Relaxed surfaces of Fe9Ga7 (Cmmm)

Miller indices refer to the conventional cell with roughly a = 7.5 Å, b = 15.1 Å, c = 3.6 Å. A slab's termination, or an adsorbate's site, needn't be the most stable one. Unless it was free, the lattice is the bulk crystal's, which may come from another functional.

A (010) slab (18 Fe and 14 Ga atoms, net moment 0.3 μB), relaxed in r2SCAN with the first 16 atoms held:
32
Lattice="3.6573 0 0 0 7.5431 0 0 0 27.1709" pbc="T T F"
Ga 1.829 3.757 10.72
Ga 1.829 0.002 10.816
Fe 0 1.88 10.811
Fe 0 5.649 10.796
Ga 0 3.754 12.628
Fe 1.829 5.649 12.645
Fe 1.829 1.878 12.662
Ga 0 7.525 12.679
Fe 0 1.878 14.511
Ga 1.829 3.773 14.492
Fe 0 5.652 14.496
Ga 1.829 7.528 14.588
Fe 0 0.098 16.364
Fe 1.829 1.891 16.364
Ga 0 3.777 16.364
Fe 1.829 5.653 16.364
Ga 1.829 0.005 6.893
Ga 1.829 3.694 7.086
Fe 0 1.817 7.206
Fe 0 5.554 7.236
Fe 0 3.817 8.903
Ga 0 7.535 8.935
Fe 1.829 1.852 8.98
Fe 1.829 5.672 8.968
Fe 0 1.897 18.206
Fe 0 5.665 18.192
Ga 1.829 7.541 18.161
Ga 1.829 3.783 18.272
Fe 1.829 1.847 19.966
Fe 1.829 5.679 19.969
Ga 0 7.53 20.231
Ga 0 3.769 20.303

A (001) slab (54 Fe and 42 Ga atoms), relaxed in r2SCAN with the first 32 atoms held:
96
Lattice="7.5431 0 0 0 14.8433 0 0 0 23.2833" pbc="T T F"
Fe 0.098 0 10.727
Ga 3.777 0 10.727
Fe 1.878 1.853 10.727
Fe 5.652 1.868 10.727
Ga 3.754 3.736 10.727
Ga 7.525 3.685 10.727
Fe 1.88 5.553 10.727
Fe 5.649 5.568 10.727
Ga 0.006 7.422 10.727
Fe 3.87 7.422 10.727
Fe 1.88 9.29 10.727
Fe 5.649 9.275 10.727
Ga 3.754 11.107 10.727
Ga 7.525 11.158 10.727
Fe 1.878 12.99 10.727
Fe 5.652 12.975 10.727
Fe 1.891 0 12.556
Fe 5.653 0 12.556
Ga 7.528 1.777 12.556
Ga 3.773 1.873 12.556
Fe 1.878 3.702 12.556
Fe 5.649 3.719 12.556
Ga 0.002 5.549 12.556
Ga 3.757 5.645 12.556
Fe 1.882 7.422 12.556
Fe 5.662 7.422 12.556
Ga 3.757 9.198 12.556
Ga 0.002 9.294 12.556
Fe 1.878 11.141 12.556
Fe 5.649 11.124 12.556
Ga 3.773 12.97 12.556
Ga 7.528 13.067 12.556
Ga 3.666 0 6.835
Ga 7.511 3.605 6.823
Ga 3.739 3.817 6.823
Ga 7.438 7.422 6.835
Ga 3.739 11.026 6.823
Ga 7.511 11.239 6.823
Fe 1.937 1.989 7.143
Fe 5.709 5.433 7.143
Fe 5.709 9.41 7.143
Fe 1.937 12.854 7.143
Fe 0.335 0 7.161
Fe 5.507 1.922 7.18
Fe 1.736 5.499 7.18
Fe 4.106 7.422 7.161
Fe 1.736 9.344 7.18
Fe 5.507 12.921 7.18
Fe 5.619 0 8.873
Ga 7.525 1.803 8.851
Ga 3.739 1.883 8.878
Fe 1.865 3.729 8.927
Fe 5.636 3.693 8.927
Ga 7.51 5.539 8.878
Ga 3.753 5.618 8.851
Fe 1.847 7.422 8.873
Ga 3.753 9.225 8.851
Ga 7.51 9.304 8.878
Fe 1.865 11.114 8.927
Fe 5.636 11.151 8.927
Ga 3.739 12.961 8.878
Ga 7.525 13.04 8.851
Fe 1.906 0 8.976
Fe 5.677 7.422 8.976
Fe 0.037 0 14.445
Ga 3.765 0 14.406
Fe 1.879 1.864 14.354
Fe 5.641 1.876 14.376
Ga 3.753 3.715 14.388
Ga 7.524 3.707 14.388
Fe 1.869 5.546 14.376
Fe 5.651 5.558 14.354
Fe 3.809 7.422 14.445
Ga 7.536 7.422 14.406
Fe 1.869 9.298 14.376
Fe 5.651 9.285 14.354
Ga 3.753 11.129 14.388
Ga 7.524 11.136 14.388
Fe 1.879 12.979 14.354
Fe 5.641 12.967 14.376
Fe 1.799 0 16.045
Fe 5.57 7.422 16.045
Fe 5.572 0 16.114
Fe 1.856 3.673 16.139
Fe 5.627 3.749 16.139
Fe 1.801 7.422 16.114
Fe 5.627 11.094 16.139
Fe 1.856 11.171 16.139
Ga 7.496 1.836 16.313
Ga 3.724 5.585 16.313
Ga 3.724 9.258 16.313
Ga 7.496 13.007 16.313
Ga 3.756 1.861 16.441
Ga 7.527 5.56 16.441
Ga 7.527 9.283 16.441
Ga 3.756 12.982 16.441

A (130) slab (54 Fe and 42 Ga atoms), relaxed in r2SCAN with the first 36 atoms held:
96
Lattice="3.6573 0 0 0 27.0631 0 0 0 26.4914" pbc="T T F"
Ga 1.829 9.794 11.147
Ga 1.829 23.326 11.147
Fe 0 3 11.207
Fe 0 16.532 11.207
Ga 0 0.408 11.741
Fe 1.829 7.157 11.74
Ga 0 13.94 11.741
Fe 1.829 20.689 11.74
Fe 0 11.335 12.249
Fe 0 24.866 12.249
Ga 1.829 4.519 12.313
Ga 1.829 18.051 12.313
Ga 0 8.745 12.741
Ga 0 22.276 12.741
Fe 1.829 1.977 12.77
Fe 1.829 15.508 12.77
Fe 0 6.144 13.287
Ga 1.829 12.909 13.305
Fe 0 19.675 13.287
Ga 1.829 26.44 13.305
Fe 1.829 10.32 13.795
Fe 1.829 23.852 13.795
Fe 0 3.639 13.861
Fe 0 17.171 13.861
Fe 0 0.951 14.332
Ga 1.829 7.739 14.31
Fe 0 14.482 14.332
Ga 1.829 21.271 14.31
Fe 1.829 5.138 14.844
Fe 1.829 18.67 14.844
Ga 0 11.87 14.853
Ga 0 25.402 14.853
Ga 1.829 2.57 15.284
Fe 0 9.307 15.344
Ga 1.829 16.102 15.284
Fe 0 22.839 15.344
Ga 0 7.538 7.449
Fe 0 9.978 7.408
Ga 0 21.07 7.449
Fe 0 23.509 7.408
Fe 1.829 0.644 7.77
Fe 1.829 14.175 7.77
Ga 1.829 11.705 8.096
Ga 1.829 25.236 8.096
Fe 0 4.933 8.244
Fe 0 18.464 8.244
Ga 0 2.434 8.365
Ga 0 15.966 8.365
Fe 1.829 9.088 8.722
Fe 1.829 22.62 8.722
Ga 1.829 6.533 8.991
Ga 1.829 20.064 8.991
Fe 0 13.316 9.144
Fe 0 26.847 9.144
Fe 1.829 3.973 9.65
Fe 0 10.838 9.74
Fe 1.829 17.504 9.65
Fe 0 24.369 9.74
Ga 1.829 1.468 10.139
Ga 1.829 15 10.139
Fe 0 8.125 10.221
Fe 0 21.656 10.221
Ga 0 5.569 10.714
Fe 1.829 12.365 10.719
Ga 0 19.101 10.714
Fe 1.829 25.896 10.719
Ga 0 6.677 15.893
Fe 1.829 13.512 15.866
Ga 0 20.209 15.893
Fe 1.829 27.044 15.866
Fe 0 4.132 16.36
Ga 1.829 10.844 16.441
Fe 0 17.664 16.36
Ga 1.829 24.375 16.441
Fe 1.829 8.305 16.822
Fe 1.829 21.837 16.822
Ga 0 1.537 17.002
Ga 0 15.068 17.002
Fe 0 12.53 17.425
Fe 0 26.062 17.425
Ga 1.829 5.717 17.682
Ga 1.829 19.249 17.682
Fe 1.829 3.097 17.852
Fe 1.829 16.629 17.852
Fe 0 10.029 18.046
Fe 0 23.56 18.046
Fe 0 7.402 18.356
Fe 0 20.933 18.356
Ga 1.829 0.529 18.612
Ga 1.829 14.061 18.612
Fe 1.829 11.548 18.864
Fe 1.829 25.079 18.864
Ga 0 4.424 19.071
Ga 0 17.956 19.071
Ga 1.829 8.919 19.324
Ga 1.829 22.451 19.324

A (120) slab (36 Fe and 28 Ga atoms, net moment 1.5 μB), relaxed in r2SCAN with the first 24 atoms held:
64
Lattice="3.6573 0 0 0 21.1641 0 0 0 24.7359" pbc="T T F"
Fe 0 0.122 11.045
Ga 0 2.78 11.019
Fe 0 5.416 11.043
Fe 0 10.716 11.036
Ga 0 8.07 11.053
Ga 0 13.326 11.055
Fe 0 15.989 11.055
Fe 0 18.717 11.118
Ga 1.829 17.391 12.306
Ga 1.829 1.487 12.361
Fe 1.829 4.119 12.36
Ga 1.829 6.753 12.386
Fe 1.829 9.407 12.369
Ga 1.829 11.989 12.418
Fe 1.829 14.689 12.372
Fe 1.829 19.995 12.376
Ga 0 0.176 13.699
Fe 0 2.822 13.682
Ga 0 5.432 13.7
Fe 0 8.095 13.7
Fe 0 13.392 13.691
Ga 0 16.05 13.664
Fe 0 18.686 13.688
Fe 0 10.824 13.764
Ga 1.829 1.447 6.952
Ga 1.829 6.588 7.107
Ga 1.829 17.436 7.086
Fe 1.829 3.879 7.212
Fe 1.829 9.055 7.248
Fe 1.829 19.863 7.281
Ga 0 10.716 8.146
Ga 0 15.923 8.24
Ga 0 0.1 8.253
Fe 0 5.382 8.391
Fe 0 7.938 8.418
Fe 0 2.666 8.456
Fe 0 13.204 8.535
Fe 0 18.582 8.488
Ga 1.829 14.64 9.563
Ga 1.829 4.117 9.69
Ga 1.829 9.417 9.702
Fe 1.829 11.966 9.691
Fe 1.829 1.385 9.754
Fe 1.829 6.713 9.764
Fe 1.829 17.267 9.76
Ga 1.829 19.911 9.801
Fe 1.829 1.54 14.947
Fe 1.829 6.815 14.991
Fe 1.829 12.125 15.01
Fe 1.829 17.429 14.971
Ga 1.829 4.095 15.054
Ga 1.829 9.452 15.053
Ga 1.829 14.752 15.212
Ga 1.829 20.022 15.208
Fe 0 10.815 16.141
Fe 0 16.249 16.178
Fe 0 0.318 16.261
Fe 0 5.596 16.296
Ga 0 13.33 16.413
Fe 0 2.987 16.492
Ga 0 8.11 16.46
Ga 0 18.698 16.502
Ga 1.829 1.596 17.495
Fe 1.829 4.221 17.529
